Relaxed point defects in S2NaTa (P63/mmc)

Each is one defect in a periodic cell, named by the atoms that it adds and removes. Nearby atoms may have rearranged, and its site needn't be the most stable one. Unless it was free, the lattice is the bulk crystal's, which may come from another functional.

One interstitial He atom (HeNa6S12Ta6), relaxed in r2SCAN with the lattice free:
25
Lattice="-5.1006 -2.9448 0 5.1006 -2.9448 0 0 0 14.2877" pbc="T T T"
S -3.401 -1.964 1.962
S 0 -1.964 1.971
S 3.4 -1.964 1.971
Ta -0.002 -3.927 3.517
Ta -1.699 -0.982 3.517
Ta 1.7 -0.985 3.517
S -3.401 -1.964 5.034
S 0 -1.964 5.084
S 3.4 -1.964 5.084
Na -1.628 -2.988 7.118
Na 1.7 -2.862 7.118
Na -0.072 -0.043 7.118
He -3.401 -1.964 7.594
S -0.015 -3.919 9.216
S -1.685 -0.974 9.216
S 1.7 -1 9.216
Ta -3.401 -1.964 10.76
Ta 0 -1.964 10.77
Ta 3.4 -1.964 10.77
S -3.401 -3.925 12.316
S 0.002 -3.929 12.316
S -1.702 -0.984 12.316
Na -1.699 -2.946 14.284
Na 1.7 -2.945 14.284
Na -0.001 -0.002 14.284
